Relaxed structures from a DFT study of gaseous ZnCl(iPr-amd); name: chloro(N,N'-diisopropylacetamidinato)zinc

They can include metastable forms and fragments. An ion may have rearranged or come apart. Learned potentials proposed many of the starting structures.

The neutral form of ZnCl(iPr-amd) (8 C, 1 Cl, 17 H, 2 N and 1 Zn atoms, singlet), relaxed in ωB97X-D3(BJ):
29
pbc="F F F"
Zn -1.057 1.722 -0.02
Cl -2.138 3.554 -0.022
C 2.58 0.988 -1.707
C 1.177 0.535 -2.12
C 0.604 1.427 -3.219
N 0.262 0.56 -0.992
C 0.182 -0.352 -0.029
C 0.957 -1.643 -0.005
N -0.659 0.007 0.936
C -1.044 -0.823 2.064
C -1.335 0.083 3.259
C -2.259 -1.691 1.716
H 2.996 0.335 -0.923
H 3.272 0.977 -2.565
H 2.542 2.014 -1.307
H 1.243 -0.494 -2.521
H -0.394 1.077 -3.523
H 0.505 2.463 -2.854
H 1.258 1.435 -4.105
H 1.686 -1.619 0.819
H 0.282 -2.492 0.175
H 1.498 -1.813 -0.943
H -0.205 -1.488 2.337
H -2.153 0.78 3.015
H -1.635 -0.504 4.141
H -0.447 0.679 3.521
H -2.553 -2.325 2.568
H -3.115 -1.049 1.451
H -2.049 -2.345 0.855

The cation of ZnCl(iPr-amd) (8 C, 1 Cl, 17 H, 2 N and 1 Zn atoms, charge +1, doublet), relaxed in ωB97X-D3(BJ):
29
pbc="F F F"
Zn 1.889 0.457 -0.628
Cl 3.885 0.839 -1.072
C 0.288 -3.181 -0.185
C -0.065 -2.14 -1.26
C 0.717 -2.35 -2.554
N 0.272 -0.828 -0.729
C -0.543 -0.03 -0.032
C -1.968 -0.301 0.331
N 0.137 1.082 0.278
C -0.388 2.206 1.035
C 0.021 2.005 2.503
C 0.184 3.493 0.444
H -0.286 -3.024 0.74
H 1.362 -3.144 0.053
H 0.055 -4.185 -0.57
H -1.147 -2.177 -1.464
H 0.462 -1.586 -3.304
H 0.479 -3.336 -2.978
H 1.802 -2.313 -2.364
H -2.157 -0.017 1.376
H -2.635 0.301 -0.308
H -2.224 -1.358 0.202
H -1.488 2.211 0.961
H 1.118 1.98 2.599
H -0.392 1.075 2.92
H -0.358 2.849 3.098
H 1.284 3.497 0.512
H -0.108 3.615 -0.61
H -0.195 4.36 1.006

The anion of ZnCl(iPr-amd) (8 C, 1 Cl, 17 H, 2 N and 1 Zn atoms, charge -1, doublet), relaxed in ωB97X-D3(BJ):
29
pbc="F F F"
Zn 1.82 0.711 -1.108
Cl 3.284 0.087 0.596
C 0.695 -2.93 -0.13
C -0.04 -2.12 -1.209
C 0.424 -2.538 -2.606
N 0.207 -0.708 -1.042
C -0.498 0.079 -0.245
C -1.775 -0.389 0.429
N 0.009 1.291 -0.094
C -0.466 2.273 0.851
C 0.011 1.944 2.273
C 0.047 3.647 0.415
H 0.332 -2.664 0.876
H 1.769 -2.687 -0.156
H 0.561 -4.017 -0.273
H -1.124 -2.351 -1.136
H -0.121 -1.973 -3.379
H 0.272 -3.618 -2.778
H 1.496 -2.311 -2.723
H -1.544 -1.148 1.193
H -2.307 0.438 0.917
H -2.449 -0.853 -0.306
H -1.576 2.324 0.857
H 1.107 1.834 2.272
H -0.412 0.986 2.619
H -0.279 2.73 2.994
H 1.149 3.642 0.396
H -0.301 3.881 -0.603
H -0.291 4.441 1.102

The neutral form of Zn(iPr-amd) (8 C, 17 H, 2 N and 1 Zn atoms, doublet), relaxed in ωB97X-D3(BJ):
28
pbc="F F F"
Zn 1.955 -1.036 -0.459
C 1.881 -0.126 3.097
C 0.513 -0.115 2.417
C -0.378 -1.243 2.948
N 0.712 -0.228 0.984
C -0.164 0.132 0.054
C -1.469 0.835 0.343
N 0.213 -0.197 -1.176
C -0.496 0.179 -2.384
C -0.297 -0.917 -3.431
C -0.013 1.536 -2.908
H 2.403 -1.073 2.883
H 1.783 -0.026 4.189
H 2.507 0.698 2.723
H 0.031 0.852 2.657
H -0.52 -1.163 4.038
H -1.371 -1.224 2.471
H 0.082 -2.22 2.729
H -2.31 0.17 0.094
H -1.556 1.125 1.396
H -1.565 1.737 -0.279
H -1.58 0.252 -2.178
H -0.821 -0.674 -4.369
H 0.776 -1.033 -3.657
H -0.671 -1.883 -3.06
H 1.065 1.487 -3.136
H -0.549 1.827 -3.826
H -0.16 2.328 -2.157

The cation of Zn(iPr-amd) (8 C, 17 H, 2 N and 1 Zn atoms, charge +1, singlet), relaxed in ωB97X-D3(BJ):
28
pbc="F F F"
Zn 1.77 -0.936 -0.408
C 1.912 -0.146 3.08
C 0.521 -0.119 2.456
C -0.37 -1.246 2.976
N 0.675 -0.197 1.004
C -0.206 0.155 0.064
C -1.504 0.851 0.35
N 0.166 -0.184 -1.175
C -0.496 0.178 -2.426
C -0.254 -0.936 -3.44
C -0.004 1.534 -2.932
H 2.416 -1.101 2.85
H 1.849 -0.061 4.175
H 2.532 0.683 2.706
H 0.06 0.855 2.696
H -0.489 -1.173 4.068
H -1.372 -1.212 2.522
H 0.078 -2.227 2.747
H -2.336 0.17 0.114
H -1.58 1.154 1.4
H -1.603 1.738 -0.291
H -1.58 0.233 -2.229
H -0.753 -0.711 -4.394
H 0.826 -1.037 -3.647
H -0.635 -1.9 -3.071
H 1.077 1.495 -3.144
H -0.523 1.813 -3.861
H -0.179 2.33 -2.192

The anion of Zn(iPr-amd) (8 C, 17 H, 2 N and 1 Zn atoms, charge -1, singlet), relaxed in ωB97X-D3(BJ):
28
pbc="F F F"
Zn 1.966 -1.915 -0.165
C 1.837 -0.076 3.177
C 0.525 -0.058 2.385
C -0.384 -1.211 2.846
N 0.85 -0.144 0.982
C -0.002 0.181 0.013
C -1.365 0.812 0.317
N 0.361 -0.093 -1.224
C -0.485 0.206 -2.354
C -0.271 -0.876 -3.419
C -0.165 1.593 -2.937
H 2.389 -1.004 2.954
H 1.66 -0.019 4.266
H 2.474 0.77 2.873
H 0.011 0.897 2.638
H -0.593 -1.163 3.931
H -1.346 -1.196 2.31
H 0.107 -2.172 2.621
H -2.167 0.069 0.173
H -1.43 1.181 1.349
H -1.573 1.654 -0.36
H -1.568 0.195 -2.099
H -0.88 -0.69 -4.322
H 0.793 -0.907 -3.705
H -0.527 -1.867 -3.011
H 0.9 1.63 -3.223
H -0.78 1.819 -3.828
H -0.334 2.384 -2.189
